Relaxed point defects in ZnO (F-43m)

Each is one defect in a periodic cell, named by the atoms that it adds and removes. Nearby atoms may have rearranged, and its site needn't be the most stable one. Unless it was free, the lattice is the bulk crystal's, which may come from another functional.

Li in place of one Zn atom (LiO64Zn63, charge -1), relaxed in r2SCAN:
128
Lattice="-9.1054 0 9.1054 0 9.1054 9.1054 -9.1054 9.1054 0" pbc="T T T"
Zn -4.553 4.554 0.001
Zn -4.547 2.275 2.274
Zn -2.275 4.549 2.274
Zn -6.831 4.559 2.273
Zn -4.56 6.833 2.274
O -3.417 3.417 3.416
O -5.689 5.689 3.416
O -7.964 7.963 3.418
O -10.247 10.248 3.419
Zn -2.274 2.276 4.546
Zn -6.832 6.832 4.546
Zn -9.105 9.106 4.539
Zn -4.552 0.001 4.552
Zn -6.831 2.275 4.558
Zn -9.106 4.551 4.554
Zn -4.553 4.554 4.552
Zn -0.001 4.556 4.554
Zn -2.275 6.833 4.559
Zn -4.553 9.107 4.553
O -5.689 3.417 5.688
O -7.964 5.69 5.69
O -3.417 5.689 5.689
O -10.243 7.968 5.69
O -5.691 7.964 5.691
O -12.519 10.247 5.69
O -7.968 10.243 5.691
O -10.246 12.52 5.691
Zn -4.558 2.276 6.83
Zn -6.832 4.547 6.83
Zn -2.274 4.561 6.831
Zn -9.106 6.826 6.825
Zn -4.547 6.832 6.831
Zn -11.385 9.106 6.825
Zn -6.826 9.106 6.826
Zn -9.105 11.386 6.826
O -7.964 3.418 7.963
O -10.243 5.69 7.968
O -5.691 5.69 7.964
O -12.521 7.969 7.968
O -7.967 7.966 7.967
O -3.419 7.962 7.964
O -14.792 10.249 7.963
O -10.244 10.244 7.967
O -5.691 10.242 7.969
O -12.52 12.52 7.964
O -7.968 12.52 7.968
O -10.247 14.793 7.964
Zn -9.106 4.54 9.106
Zn -4.553 4.553 9.105
Zn -11.386 6.827 9.105
Zn -6.826 6.826 9.106
Li -18.206 9.108 9.11
Zn -13.672 9.107 9.105
Zn -9.106 9.106 9.105
Zn -4.539 9.105 9.106
Zn -15.969 11.349 9.117
Zn -11.385 11.386 9.105
Zn -6.826 11.385 9.105
Zn -9.106 13.672 9.106
Zn -11.348 15.969 9.118
O -10.248 3.419 10.248
O -12.521 5.692 10.247
O -7.969 5.69 10.243
O -14.793 7.965 10.247
O -10.245 7.967 10.244
O -5.691 7.967 10.244
O -17.08 10.239 10.238
O -12.521 10.244 10.243
O -7.968 10.243 10.244
O -3.419 10.246 10.248
O -14.799 12.518 10.235
O -10.243 12.52 10.243
O -5.691 12.519 10.246
O -12.519 14.797 10.236
O -7.963 14.792 10.247
O -10.241 17.075 10.242
Zn -15.97 9.119 11.347
Zn -18.199 11.35 11.348
Zn -9.117 15.967 11.349
Zn -11.348 18.199 11.349
Zn -9.106 6.827 11.385
Zn -11.386 9.107 11.385
Zn -6.826 9.105 11.385
Zn -13.67 11.381 11.38
Zn -9.107 11.385 11.385
Zn -15.937 13.648 11.38
Zn -11.381 13.67 11.381
Zn -13.647 15.937 11.38
O -10.248 5.692 12.52
O -12.521 7.965 12.52
O -7.969 7.968 12.521
O -14.799 10.236 12.518
O -10.244 10.243 12.521
O -5.691 10.246 12.519
O -17.082 12.519 12.519
O -12.519 12.518 12.519
O -7.964 12.519 12.519
O -14.799 14.798 12.519
O -10.235 14.796 12.52
O -12.519 17.08 12.519
Zn -15.937 11.381 13.648
Zn -11.38 15.936 13.647
Zn -9.106 9.106 13.672
Zn -11.381 11.38 13.67
Zn -13.659 13.659 13.66
Zn -15.937 15.938 13.67
O -10.248 7.964 14.794
O -12.519 10.235 14.799
O -7.964 10.248 14.792
O -14.798 12.518 14.799
O -10.235 12.517 14.799
O -17.081 14.799 14.799
O -12.518 14.798 14.799
O -14.797 17.081 14.797
Zn -13.647 11.38 15.938
Zn -11.38 13.647 15.937
Zn -15.937 13.67 15.937
Zn -13.669 15.937 15.937
Zn -11.348 9.118 15.971
Zn -9.118 11.347 15.97
Zn -18.199 15.972 15.97
Zn -15.967 18.201 15.967
O -10.239 10.239 17.08
O -12.519 12.518 17.082
O -14.798 14.798 17.081
O -17.074 17.079 17.076
Zn -11.348 11.348 18.2
Zn -15.968 15.97 18.199

Cu in place of one Zn atom (CuO27Zn26, charge -1), relaxed in r2SCAN:
54
Lattice="-6.8291 0 6.8291 0 6.8291 6.8291 -6.8291 6.8291 0" pbc="T T T"
Zn -2.303 2.304 0.049
Zn -4.525 4.526 0.049
Zn -4.556 2.274 2.319
Zn -2.273 4.557 2.319
O -3.415 3.416 3.447
O -5.694 5.696 3.419
O -7.965 7.965 3.419
Zn -6.838 2.286 4.574
Zn -4.565 4.569 4.559
Zn -11.372 6.818 4.574
Zn -6.83 6.83 4.555
Zn -2.285 6.841 4.575
Zn -9.093 9.093 4.559
Zn -6.819 11.374 4.576
O -5.694 3.435 5.699
O -7.968 5.689 5.703
O -3.433 5.697 5.7
O -10.224 7.963 5.699
O -5.689 7.97 5.702
O -7.964 10.226 5.7
Zn -4.575 2.254 6.825
Zn -6.833 4.55 6.849
Zn -2.253 4.579 6.826
Zn -9.107 6.825 6.849
Zn -4.55 6.836 6.849
Zn -6.824 9.11 6.848
O -12.518 7.969 7.947
O -10.243 10.244 7.948
O -7.97 12.519 7.949
O -7.973 3.432 8.002
O -10.227 5.686 8.002
O -5.692 5.694 7.987
O -7.964 7.965 7.986
O -3.431 7.974 8.003
O -5.685 10.228 8.002
Zn -11.424 6.848 9.07
Zn -6.828 6.829 9.13
Zn -13.641 9.063 9.071
Zn -9.117 9.12 9.11
Zn -11.368 11.369 9.111
Zn -6.846 11.426 9.069
Zn -9.062 13.641 9.069
O -10.254 7.96 10.234
O -12.528 10.233 10.235
O -7.958 10.255 10.235
O -10.231 12.528 10.234
O -7.964 5.695 10.273
O -5.694 7.964 10.272
Zn -11.378 9.11 11.375
Zn -9.108 11.378 11.374
O -8.082 8.084 12.488
O -10.243 10.244 12.52
O -12.405 12.405 12.49
Cu -6.815 6.844 13.27

Cu in place of one Zn atom (CuO27Zn26, charge +1, atomic moments summing to 1.9 μB), loosely relaxed in r2SCAN:
54
Lattice="-6.8291 0 6.8291 0 6.8291 6.8291 -6.8291 6.8291 0" pbc="T T T"
Zn -2.305 2.307 0.036
Zn -4.524 4.522 0.036
Zn -4.56 2.266 2.303
Zn -2.269 4.565 2.301
O -3.414 3.416 3.422
O -5.695 5.699 3.392
O -7.961 7.963 3.392
Zn -2.271 2.267 4.539
Zn -4.556 4.565 4.54
Zn -6.828 6.83 4.548
Zn -6.834 2.29 4.564
Zn -9.102 4.557 4.556
Zn -11.375 6.821 4.566
Zn -2.282 6.839 4.565
Zn -4.555 9.103 4.556
Zn -6.823 11.37 4.563
O -5.693 3.425 5.691
O -7.965 5.695 5.684
O -3.417 5.698 5.692
O -10.24 7.964 5.692
O -5.692 7.965 5.684
O -7.963 10.235 5.69
Zn -4.541 2.291 6.8
Zn -2.286 4.541 6.799
Zn -6.831 4.57 6.83
Zn -9.092 6.827 6.83
Zn -4.565 6.833 6.83
Zn -6.825 9.09 6.83
O -12.547 7.945 7.909
O -7.94 12.545 7.91
O -7.967 3.431 7.976
O -10.233 5.695 7.976
O -5.692 5.695 7.975
O -7.965 7.965 7.975
O -3.425 7.966 7.977
O -10.242 10.245 7.959
O -5.691 10.229 7.977
Zn -6.835 2.285 9.095
Zn -4.557 4.559 9.102
Zn -11.378 6.828 9.093
Zn -6.829 6.83 9.111
Zn -2.278 6.833 9.094
Zn -9.099 9.101 9.101
Zn -6.822 11.377 9.095
O -10.247 7.966 10.237
O -12.519 10.24 10.237
O -7.966 10.25 10.237
O -10.239 12.524 10.237
O -7.956 5.702 10.28
O -5.701 7.957 10.281
O -10.243 10.244 12.513
O -7.98 7.986 12.572
O -12.505 12.501 12.571
Cu -6.828 6.829 13.62

Cu in place of one Zn atom (CuO27Zn26, atomic moments summing to 1 μB), relaxed in r2SCAN:
54
Lattice="-6.8291 0 6.8291 0 6.8291 6.8291 -6.8291 6.8291 0" pbc="T T T"
Zn -2.292 2.301 0.024
Zn -4.535 4.532 0.024
Cu -6.83 6.831 0.076
Zn -4.558 2.264 2.297
Zn -2.27 4.568 2.298
O -3.414 3.415 3.418
O -5.706 5.704 3.375
O -7.952 7.956 3.375
Zn -2.263 2.26 4.523
Zn -4.566 4.571 4.523
Zn -6.829 6.83 4.541
Zn -6.839 2.266 4.585
Zn -6.818 11.395 4.585
O -5.688 3.436 5.681
O -7.968 5.696 5.686
O -3.427 5.691 5.674
O -10.23 7.968 5.674
O -5.689 7.964 5.684
O -7.969 10.224 5.681
Zn -4.525 2.303 6.791
Zn -2.305 4.526 6.791
Zn -6.829 4.564 6.825
Zn -9.108 6.83 6.824
Zn -4.548 6.831 6.821
Zn -6.828 9.097 6.824
O -12.481 8.006 7.924
O -8.008 12.482 7.924
O -7.968 3.438 7.978
O -10.231 5.691 7.979
O -5.687 5.697 7.968
O -7.969 7.964 7.968
O -3.425 7.97 7.977
O -10.244 10.243 7.975
O -5.689 10.223 7.977
Zn -6.815 2.287 9.078
Zn -4.553 4.556 9.106
Zn -11.377 6.847 9.083
Zn -6.827 6.831 9.105
Zn -2.281 6.814 9.082
Zn -9.103 9.105 9.106
Zn -6.842 11.374 9.076
O -7.952 5.701 10.271
O -10.236 7.961 10.251
O -5.703 7.96 10.271
O -7.959 10.239 10.25
O -12.526 10.251 10.251
O -10.25 12.529 10.251
Zn -9.084 6.844 11.407
Zn -11.38 9.107 11.375
Zn -9.104 11.384 11.374
Zn -11.402 13.645 11.409
O -10.242 10.245 12.516
O -7.982 7.982 12.584
O -12.505 12.506 12.585

Ag in place of one Zn atom (AgO27Zn26, charge -1), loosely relaxed in r2SCAN:
54
Lattice="-6.8291 0 6.8291 0 6.8291 6.8291 -6.8291 6.8291 0" pbc="T T T"
Zn -2.297 2.298 0.018
Zn -4.536 4.535 0.019
Zn -2.27 0.007 2.276
Zn -4.551 2.273 2.292
Zn -0.013 2.276 2.283
Zn -6.814 4.558 2.276
Zn -2.277 4.552 2.292
Zn -4.554 6.818 2.282
O -3.414 3.413 3.431
O -5.682 5.684 3.437
O -7.974 7.972 3.435
Zn -6.821 2.297 4.538
Zn -11.364 6.83 4.545
Zn -2.298 6.823 4.539
Zn -6.836 11.363 4.544
Zn -4.552 4.551 4.567
Zn -6.828 6.829 4.555
Zn -9.106 9.102 4.566
O -5.688 3.422 5.698
O -7.971 5.687 5.694
O -3.422 5.688 5.696
O -10.236 7.968 5.699
O -5.685 7.972 5.692
O -7.97 10.232 5.696
Zn -6.831 4.55 6.835
Zn -9.108 6.826 6.836
Zn -4.548 6.832 6.833
Zn -11.38 9.106 6.835
Zn -6.825 9.108 6.835
Zn -9.1 11.385 6.831
O -7.976 3.428 7.982
O -10.232 5.682 7.983
O -5.688 5.69 7.976
O -7.968 7.969 7.977
O -3.425 7.974 7.981
O -10.24 10.248 7.962
O -5.68 10.229 7.982
O -12.384 8.104 8.12
O -8.088 12.393 8.104
Zn -6.829 6.829 9.115
Zn -9.12 9.123 9.12
Zn -11.366 11.367 9.12
O -7.971 5.688 10.245
O -10.252 7.965 10.235
O -5.687 7.968 10.245
O -12.525 10.239 10.237
O -7.961 10.256 10.233
O -10.234 12.525 10.235
Zn -11.366 9.123 11.363
Zn -9.119 11.367 11.363
O -8.169 8.171 12.332
O -12.334 12.33 12.35
O -10.245 10.248 12.519
Ag -6.828 6.859 13.529

Ag in place of one Zn atom (AgO64Zn63, charge +1, atomic moments summing to 1.9 μB), relaxed in r2SCAN:
128
Lattice="-9.1054 0 9.1054 0 9.1054 9.1054 -9.1054 9.1054 0" pbc="T T T"
Zn -4.555 4.555 0.018
Zn -6.799 6.807 0.017
Zn -2.315 0.022 2.31
Zn -4.563 2.282 2.28
Zn -0.005 2.299 2.299
Zn -9.091 6.805 2.305
Zn -4.539 6.82 2.282
Zn -6.775 9.083 2.326
O -3.413 3.414 3.41
O -5.691 5.688 3.412
O -7.964 7.962 3.417
O -10.244 10.247 3.412
Zn -6.828 2.283 4.547
Zn -4.552 4.552 4.549
Zn -2.279 6.821 4.545
Zn -4.556 0.013 4.556
Zn -2.28 2.282 4.556
Zn -9.092 4.556 4.551
Zn -0.013 4.554 4.555
Zn -11.383 6.824 4.559
Zn -6.824 6.821 4.558
Zn -9.103 9.105 4.554
Zn -4.553 9.085 4.553
O -5.691 3.415 5.691
O -7.967 5.693 5.694
O -3.415 5.687 5.689
O -10.245 7.968 5.684
O -5.696 7.962 5.693
O -12.518 10.244 5.69
O -7.967 10.244 5.685
O -10.244 12.518 5.693
Zn -6.796 0.023 6.797
Zn -9.106 2.301 6.804
Zn -4.544 2.285 6.823
Zn -2.28 4.547 6.825
Zn -6.828 4.558 6.826
Zn -13.654 6.823 6.832
Zn -9.107 6.834 6.831
Zn -4.565 6.819 6.821
Zn -0.014 6.808 6.804
Zn -11.379 9.104 6.83
Zn -6.831 9.107 6.829
Zn -2.327 9.089 6.78
Zn -9.105 11.377 6.83
Zn -6.827 13.653 6.832
O -7.966 3.408 7.968
O -10.243 5.689 7.966
O -5.696 5.69 7.97
O -12.523 7.967 7.964
O -7.968 7.969 7.967
O -3.423 7.96 7.962
O -14.791 10.248 7.966
O -10.245 10.243 7.967
O -5.689 10.244 7.964
O -12.517 12.52 7.968
O -7.969 12.52 7.967
O -10.245 14.801 7.968
Ag -9.108 0.011 9.105
Zn -6.802 2.298 9.099
Zn -9.105 4.558 9.104
Zn -4.553 4.554 9.093
Zn -11.377 6.834 9.103
Zn -6.833 6.834 9.107
Zn -2.307 6.809 9.091
Zn -13.649 9.106 9.106
Zn -9.106 9.107 9.105
Zn -4.561 9.104 9.101
Zn -11.38 11.379 9.108
Zn -6.832 11.376 9.103
Zn -2.303 11.401 9.105
Zn -9.106 13.65 9.105
O -10.242 3.406 10.24
O -12.512 5.691 10.243
O -7.967 5.689 10.245
O -14.786 7.962 10.247
O -10.244 7.97 10.245
O -5.688 7.966 10.247
O -12.523 10.246 10.247
O -7.968 10.243 10.245
O -3.419 10.246 10.243
O -14.783 12.534 10.246
O -10.245 12.522 10.245
O -5.696 12.517 10.244
O -12.53 14.788 10.246
O -7.968 14.799 10.242
O -16.94 10.335 10.375
O -10.353 16.981 10.355
Zn -11.38 4.556 11.381
Zn -6.828 4.557 11.385
Zn -9.104 6.835 11.38
Zn -4.56 6.825 11.385
Zn -11.379 9.11 11.383
Zn -6.834 9.103 11.381
Zn -13.654 11.385 11.389
Zn -9.109 11.378 11.382
Zn -11.382 13.654 11.385
Zn -6.827 13.652 11.384
O -10.241 5.69 12.516
O -12.514 7.962 12.518
O -7.966 7.966 12.528
O -10.246 10.246 12.527
O -5.693 10.243 12.521
O -14.772 10.252 12.545
O -17.072 12.533 12.534
O -12.52 12.526 12.52
O -7.968 12.519 12.517
O -14.796 14.795 12.524
O -10.246 14.788 12.529
O -12.535 17.071 12.534
Zn -9.108 9.107 13.657
Zn -15.929 11.384 13.663
Zn -11.386 11.386 13.662
Zn -13.657 13.655 13.662
Zn -15.935 15.93 13.657
O -10.247 7.961 14.793
O -7.966 10.248 14.797
O -12.551 10.253 14.768
O -14.799 12.525 14.798
O -10.246 12.542 14.779
O -17.072 14.786 14.791
O -12.522 14.797 14.795
O -14.785 17.069 14.788
Zn -13.658 11.385 15.932
Zn -11.385 13.658 15.935
O -10.388 10.351 16.927
O -16.962 16.982 16.968
O -12.54 12.539 17.073
O -14.789 14.786 17.074

Ag in place of one Zn atom (AgO64Zn63, atomic moments summing to 0.9 μB), relaxed in r2SCAN:
128
Lattice="-9.1054 0 9.1054 0 9.1054 9.1054 -9.1054 9.1054 0" pbc="T T T"
Zn -4.518 2.272 2.263
Zn -0.041 2.321 2.323
Zn -6.794 4.538 2.277
Zn -2.308 4.571 2.275
Zn -9.058 6.78 2.327
Zn -4.584 6.836 2.263
Zn -11.373 9.101 2.309
Zn -6.843 9.116 2.311
O -3.412 3.414 3.426
O -5.686 5.687 3.426
O -7.962 7.96 3.446
O -10.252 10.241 3.444
Zn -6.801 2.279 4.537
Zn -2.299 6.827 4.534
Zn -4.548 0.011 4.554
Zn -9.066 4.554 4.551
Zn -4.549 4.551 4.565
Zn -0.04 4.556 4.554
Zn -11.374 6.821 4.565
Zn -6.813 6.825 4.578
Zn -9.104 9.105 4.578
Zn -4.558 9.089 4.55
Zn -11.395 11.382 4.58
O -5.685 3.412 5.7
O -7.955 5.691 5.708
O -3.412 5.689 5.698
O -10.249 7.966 5.709
O -5.679 7.959 5.711
O -12.532 10.244 5.713
O -7.96 10.245 5.703
O -10.254 12.516 5.708
Zn -9.067 2.326 6.778
Zn -6.804 4.564 6.843
Zn -9.103 6.828 6.841
Zn -4.532 6.835 6.848
Zn -0.046 6.781 6.78
Zn -11.39 9.103 6.848
Zn -6.815 9.111 6.839
Zn -9.102 11.38 6.838
Zn -11.405 13.642 6.842
Zn -13.676 11.375 6.857
O -7.961 3.437 7.966
O -10.255 5.691 7.964
O -5.674 5.7 7.982
O -12.549 7.972 7.971
O -7.96 7.97 7.972
O -3.372 7.965 7.97
O -14.843 10.242 7.97
O -10.247 10.245 7.976
O -5.66 10.242 7.966
O -12.533 12.51 7.986
O -7.953 12.519 7.963
O -10.246 14.768 7.969
Zn -11.372 2.311 9.095
Zn -6.846 2.302 9.124
Zn -9.111 4.564 9.108
Zn -11.396 6.834 9.095
Zn -6.821 6.839 9.117
Zn -13.703 9.105 9.106
Zn -9.103 9.107 9.107
Zn -4.51 9.111 9.099
Ag -0.022 9.093 9.1
Zn -11.389 11.373 9.124
Zn -6.808 11.38 9.092
Zn -9.095 13.641 9.11
Zn -13.659 13.66 9.127
Zn -11.384 15.892 9.104
Zn -6.834 15.902 9.102
O -12.542 5.703 10.238
O -7.964 5.696 10.245
O -14.842 7.968 10.244
O -10.252 7.968 10.235
O -5.663 7.978 10.235
O -12.548 10.236 10.238
O -7.956 10.248 10.234
O -3.367 10.239 10.244
O -10.244 12.517 10.249
O -5.668 12.509 10.24
O -10.258 3.441 10.254
O -14.795 12.537 10.257
O -12.518 14.786 10.261
O -7.954 14.771 10.254
O -16.991 10.389 10.398
O -10.309 16.932 10.368
Zn -9.111 6.834 11.374
Zn -11.396 9.107 11.371
Zn -6.814 9.111 11.367
Zn -13.676 11.38 11.391
Zn -9.096 11.38 11.378
Zn -15.945 13.659 11.398
Zn -11.374 13.652 11.402
Zn -13.652 15.939 11.388
O -10.258 5.698 12.509
O -12.536 7.96 12.501
O -7.96 7.972 12.5
O -14.788 10.244 12.545
O -10.249 10.243 12.503
O -5.669 10.246 12.505
O -12.525 12.517 12.515
O -7.948 12.514 12.512
O -14.791 14.804 12.515
O -10.236 14.78 12.544
O -12.517 17.071 12.537
O -17.082 12.548 12.553
Zn -6.837 6.825 13.647
Zn -9.105 9.108 13.635
Zn -15.938 11.389 13.656
Zn -11.381 11.384 13.655
Zn -13.659 13.658 13.651
O -10.249 7.962 14.765
O -12.531 10.241 14.766
O -7.957 10.246 14.767
O -14.789 12.52 14.79
O -10.241 12.548 14.756
O -17.077 14.779 14.765
O -12.529 14.801 14.792
O -14.796 17.074 14.775
Zn -11.373 9.113 15.901
Zn -6.842 9.099 15.907
Zn -13.636 11.386 15.918
Zn -15.935 13.66 15.91
Zn -11.382 13.653 15.916
Zn -13.672 15.934 15.925
O -10.346 10.41 16.905
O -16.999 16.925 16.937
O -12.53 12.541 17.062
O -14.797 14.785 17.057
Zn -13.662 13.664 18.199

N in place of one O atom (NO26Zn27, charge +1, atomic moments summing to 1.8 μB), relaxed in r2SCAN:
54
Lattice="-6.8291 0 6.8291 0 6.8291 6.8291 -6.8291 6.8291 0" pbc="T T T"
Zn -2.287 0.007 2.282
Zn -6.818 4.538 2.285
Zn -2.274 4.554 2.303
O -3.416 3.408 3.428
O -5.67 5.697 3.4
O -7.958 7.985 3.398
Zn -6.817 6.837 4.537
Zn -4.555 0.004 4.558
Zn -6.821 2.275 4.558
Zn -0.003 4.55 4.551
Zn -9.102 4.555 4.553
Zn -4.543 4.559 4.552
Zn -9.1 9.107 4.553
O -5.679 3.415 5.703
O -7.958 5.702 5.672
O -3.408 5.694 5.694
O -10.25 7.98 5.708
O -5.687 7.97 5.681
O -7.967 10.244 5.694
Zn -9.112 2.286 6.828
Zn -6.833 4.569 6.826
Zn -2.273 4.554 6.819
Zn -9.093 6.823 6.828
Zn -4.555 6.839 6.827
Zn -6.82 9.1 6.828
Zn -11.371 9.126 6.852
Zn -6.835 13.639 6.852
O -7.989 3.443 7.961
O -10.216 5.667 7.962
O -5.688 5.695 7.966
N -12.518 7.968 7.973
O -7.966 7.969 7.966
O -3.41 7.97 7.966
O -5.687 10.244 7.966
O -10.234 10.255 7.977
O -7.971 12.511 7.978
Zn -6.84 2.291 9.054
Zn -4.559 4.57 9.113
Zn -11.37 6.815 9.054
Zn -6.824 6.835 9.102
Zn -9.09 9.101 9.111
Zn -4.552 9.103 9.103
O -10.249 7.951 10.226
O -12.537 10.239 10.227
O -7.96 5.7 10.256
O -5.688 7.969 10.251
O -7.962 10.24 10.252
O -10.243 12.526 10.251
Zn -9.105 6.831 11.381
Zn -11.387 9.102 11.364
O -7.956 7.957 12.537
O -10.247 10.236 12.501
O -12.526 12.522 12.532
Zn -11.371 11.369 13.655

N in place of one O atom (NO26Zn27, atomic moments summing to 0.9 μB), relaxed in r2SCAN:
54
Lattice="-6.8291 0 6.8291 0 6.8291 6.8291 -6.8291 6.8291 0" pbc="T T T"
Zn -2.26 0.018 2.273
Zn -4.545 2.281 2.273
Zn -6.813 4.56 2.276
Zn -4.587 6.843 2.267
O -3.408 3.414 3.421
O -5.684 5.679 3.436
O -7.964 7.98 3.424
Zn -9.103 4.555 4.55
Zn -2.267 2.287 4.553
Zn -0.015 4.548 4.555
Zn -4.53 4.56 4.554
Zn -6.827 6.831 4.553
Zn -2.279 6.822 4.555
O -5.695 3.432 5.671
O -7.97 5.695 5.691
O -3.403 5.688 5.716
O -10.238 7.969 5.68
O -5.688 7.969 5.696
O -7.973 10.247 5.716
Zn -6.786 0.023 6.793
Zn -9.088 2.285 6.832
Zn -4.592 2.256 6.793
Zn -11.369 4.56 6.829
Zn -6.836 4.551 6.83
Zn -9.117 6.824 6.834
Zn -4.553 6.835 6.835
Zn -6.823 9.101 6.835
Zn -9.103 11.382 6.851
O -7.968 3.424 7.98
O -10.238 5.684 7.981
O -5.691 5.69 7.969
N -12.518 7.969 7.984
O -7.971 7.965 7.969
O -3.405 7.973 7.967
O -10.271 10.219 7.954
O -5.684 10.248 7.967
O -7.936 12.546 7.952
Zn -4.563 4.549 9.107
Zn -9.102 4.554 9.107
Zn -6.831 6.828 9.104
Zn -13.62 9.095 9.096
Zn -9.117 9.09 9.104
O -5.688 7.97 10.241
O -7.976 10.25 10.222
O -10.23 12.519 10.223
O -7.967 5.694 10.252
O -10.242 7.956 10.255
O -12.521 10.258 10.265
Zn -4.543 6.825 11.365
Zn -11.378 9.106 11.382
Zn -6.832 9.115 11.364
O -7.966 7.97 12.508
O -10.235 10.243 12.519
O -12.51 12.507 12.5

N in place of one O atom (NO63Zn64, charge -1), relaxed in r2SCAN:
128
Lattice="-9.1054 0 9.1054 0 9.1054 9.1054 -9.1054 9.1054 0" pbc="T T T"
Zn -4.546 2.274 2.273
Zn -6.832 4.561 2.273
Zn -2.28 4.556 2.28
Zn -4.55 6.827 2.28
Zn -9.102 6.857 2.272
Zn -11.354 9.11 2.271
O -3.42 3.416 3.416
O -5.689 5.685 3.415
O -7.958 7.948 3.434
O -10.264 10.251 3.435
Zn -4.552 4.554 4.549
Zn -11.379 6.832 4.549
Zn -9.102 9.109 4.525
Zn -6.832 2.274 4.56
Zn -2.279 2.282 4.554
Zn -9.108 4.556 4.554
Zn -0.006 4.555 4.553
Zn -6.824 6.828 4.554
Zn -13.656 9.104 4.554
Zn -4.551 9.101 4.553
O -5.687 3.417 5.682
O -7.968 5.692 5.689
O -3.414 5.69 5.688
O -10.241 7.969 5.689
O -5.689 7.965 5.695
O -12.519 10.242 5.689
O -7.967 10.243 5.685
O -10.246 12.521 5.695
Zn -4.547 2.284 6.823
Zn -11.379 4.55 6.832
Zn -6.822 4.558 6.823
Zn -2.276 4.553 6.825
Zn -13.662 6.833 6.832
Zn -9.108 6.826 6.826
Zn -4.553 6.83 6.825
Zn -0.007 6.825 6.823
Zn -11.384 9.103 6.826
Zn -6.832 9.108 6.821
Zn -2.282 9.1 6.823
Zn -9.102 11.38 6.821
Zn -9.102 2.273 6.857
Zn -15.939 9.11 6.858
O -7.956 3.437 7.944
O -14.773 10.253 7.944
O -10.241 5.688 7.97
O -5.688 5.698 7.962
O -12.522 7.969 7.97
O -7.966 7.966 7.966
O -3.421 7.964 7.963
O -10.244 10.244 7.966
O -5.691 10.242 7.967
O -12.513 12.523 7.963
O -7.969 12.52 7.967
O -10.247 14.789 7.963
Zn -11.355 2.272 9.109
Zn -9.101 4.524 9.109
Zn -13.656 4.556 9.103
Zn -4.548 4.558 9.097
Zn -11.384 6.827 9.103
Zn -6.832 6.821 9.107
Zn -2.281 6.826 9.097
Zn -15.939 6.858 9.109
Zn -18.175 9.143 9.142
Zn -13.686 9.11 9.109
Zn -9.107 9.104 9.103
Zn -4.545 9.108 9.107
Zn -15.97 11.347 9.14
Zn -11.389 11.38 9.107
Zn -6.828 11.384 9.103
Zn -9.103 13.667 9.107
O -12.52 5.69 10.242
O -7.967 5.684 10.243
O -10.244 7.967 10.244
O -5.691 7.967 10.241
N -17.073 10.246 10.238
O -12.525 10.243 10.243
O -7.967 10.243 10.243
O -3.409 10.243 10.243
O -14.773 12.543 10.233
O -10.243 12.52 10.242
O -5.691 12.52 10.244
O -12.52 14.796 10.244
O -7.968 14.802 10.243
O -10.266 17.05 10.233
O -10.264 3.433 10.253
O -14.777 7.947 10.253
Zn -15.975 9.146 11.341
Zn -18.172 11.343 11.342
Zn -9.102 6.821 11.378
Zn -11.389 9.109 11.378
Zn -6.828 9.104 11.383
Zn -13.686 11.379 11.377
Zn -9.107 11.384 11.383
Zn -15.939 13.63 11.377
Zn -11.384 13.661 11.383
Zn -13.656 15.933 11.383
O -10.246 5.696 12.521
O -12.515 7.965 12.521
O -7.969 7.967 12.519
O -14.778 10.235 12.539
O -10.244 10.242 12.519
O -5.691 10.244 12.52
O -17.082 12.539 12.54
O -12.522 12.517 12.517
O -7.966 12.52 12.519
O -14.799 14.794 12.517
O -10.241 14.797 12.517
O -12.519 17.075 12.517
Zn -15.939 11.379 13.631
Zn -11.383 6.829 13.655
Zn -9.103 9.109 13.666
Zn -11.384 11.384 13.66
Zn -13.663 13.655 13.654
Zn -15.933 15.933 13.66
O -10.248 7.964 14.788
O -12.521 10.245 14.794
O -7.968 10.243 14.802
O -14.799 12.517 14.795
O -10.241 12.517 14.798
O -17.072 14.795 14.795
O -12.521 14.795 14.796
O -14.8 17.075 14.798
Zn -13.656 11.384 15.932
Zn -15.933 13.661 15.932
O -10.266 10.232 17.051
O -12.519 12.517 17.075
O -14.799 14.797 17.075
O -17.084 17.05 17.051

P in place of one O atom (O26PZn27, charge +1, atomic moments summing to 1.5 μB), loosely relaxed in r2SCAN:
54
Lattice="-6.8291 0 6.8291 0 6.8291 6.8291 -6.8291 6.8291 0" pbc="T T T"
Zn -2.287 0.02 2.29
Zn -4.55 2.276 2.28
Zn -6.812 4.532 2.293
Zn -2.276 4.553 2.318
Zn -0.162 2.468 2.365
Zn -4.386 6.644 2.366
O -3.412 3.409 3.44
O -5.682 5.667 3.441
O -7.975 7.985 3.43
Zn -6.815 6.841 4.548
Zn -0.021 4.533 4.554
Zn -9.102 4.555 4.551
Zn -4.529 4.572 4.554
Zn -2.296 6.815 4.557
Zn -9.081 9.12 4.555
Zn -4.558 9.098 4.55
O -5.705 3.46 5.659
O -7.959 5.706 5.663
O -3.412 5.692 5.72
O -10.21 7.964 5.668
O -5.688 7.969 5.693
O -7.966 10.242 5.72
Zn -4.372 2.477 6.635
Zn -0.176 6.631 6.633
Zn -9.122 2.297 6.825
Zn -6.843 4.586 6.824
Zn -9.082 6.814 6.827
Zn -9.102 11.383 6.837
Zn -4.533 11.356 6.824
Zn -4.565 6.845 6.85
Zn -6.813 9.09 6.85
O -8.035 3.493 7.938
O -10.171 5.618 7.94
O -5.694 5.691 7.976
P -12.519 7.968 7.971
O -7.97 7.961 7.975
O -3.406 7.976 7.972
O -5.682 10.246 7.973
O -10.22 10.268 7.992
O -7.984 12.499 7.99
Zn -4.563 4.576 9.123
Zn -6.827 6.831 9.112
Zn -9.089 9.089 9.121
O -7.971 10.243 10.241
O -10.234 12.524 10.241
O -7.967 5.696 10.269
O -10.229 7.952 10.261
O -5.688 7.969 10.254
O -12.522 10.27 10.271
Zn -4.543 6.826 11.364
Zn -6.83 9.113 11.363
O -7.995 7.975 12.496
O -10.245 10.236 12.493
O -12.502 12.478 12.485
